Computed properties of Cs2SnPCl (P-6m2)

This crystal was built from Cs2TiPCl (P-6m2; itself a randomly generated crystal) by replacing Ti by Sn.

The geometry is from r2SCAN (VASP, 450 eV cutoff) under symmetry constraints. Values from PBEsol (VASP) and the machine-learned potential PET-OMat-S follow a separate relaxation.

Computing times, on virtual CPUs of a shared Intel Xeon server
Method | k-points | One run
r2SCAN (VASP) | 10×10×3 | not given
r2SCAN (GPAW) | 10×10×3 | 2.3 min on 4 CPUs
PBEsol (VASP) | 10×10×3 | not given
revTPSS (VASP) | 10×10×3 | not given
PET-OMat-S | n/a | under 1 s on 1 CPU
One run is the wall time to compute the 5-atom cell from scratch, at fixed geometry with those k-points, plus any analysis of its bands, orbitals and charges, which differs between methods.

A machine-learned potential finds that this structure, once disturbed, distorts and gains at least 136 meV per atom. The formation energy's elemental references include orthorhombic P. The density of states is a broadened average over interpolated bands, and can be 20% or more from the value at the Fermi level itself.

Formation energy (eV/atom): r2SCAN gives −0.863, PBEsol gives −0.765, PET-OMat-S gives −0.838
Volume per atom (Å³): r2SCAN gives 42.07, PBEsol gives 40.68, PET-OMat-S gives 43.14
Bulk modulus (GPa): PET-OMat-S gives 18
Density of states at E_F (states/eV per atom): r2SCAN gives 0.47, PBEsol gives 0.49

It has no band gap in r2SCAN, and the states at the Fermi level are mainly Sn p and P p.

At 0 K, PET-OMat-S finds it unstable, with imaginary vibration in a supercell of 20 atoms (down to 38i cm⁻¹).

data_Cs2SnPCl
_symmetry_space_group_name_H-M 'P-6m2'
_symmetry_Int_Tables_number 187
_cell_length_a 4.656
_cell_length_b 4.656
_cell_length_c 11.202
_cell_angle_alpha 90
_cell_angle_beta 90
_cell_angle_gamma 120
loop_
_atom_site_label
_atom_site_fract_x
_atom_site_fract_y
_atom_site_fract_z
P1 0 0 0.5
Cl1 0.3333 0.6667 0
Sn1 0.6667 0.3333 0.5
Cs1 0 0 0.1938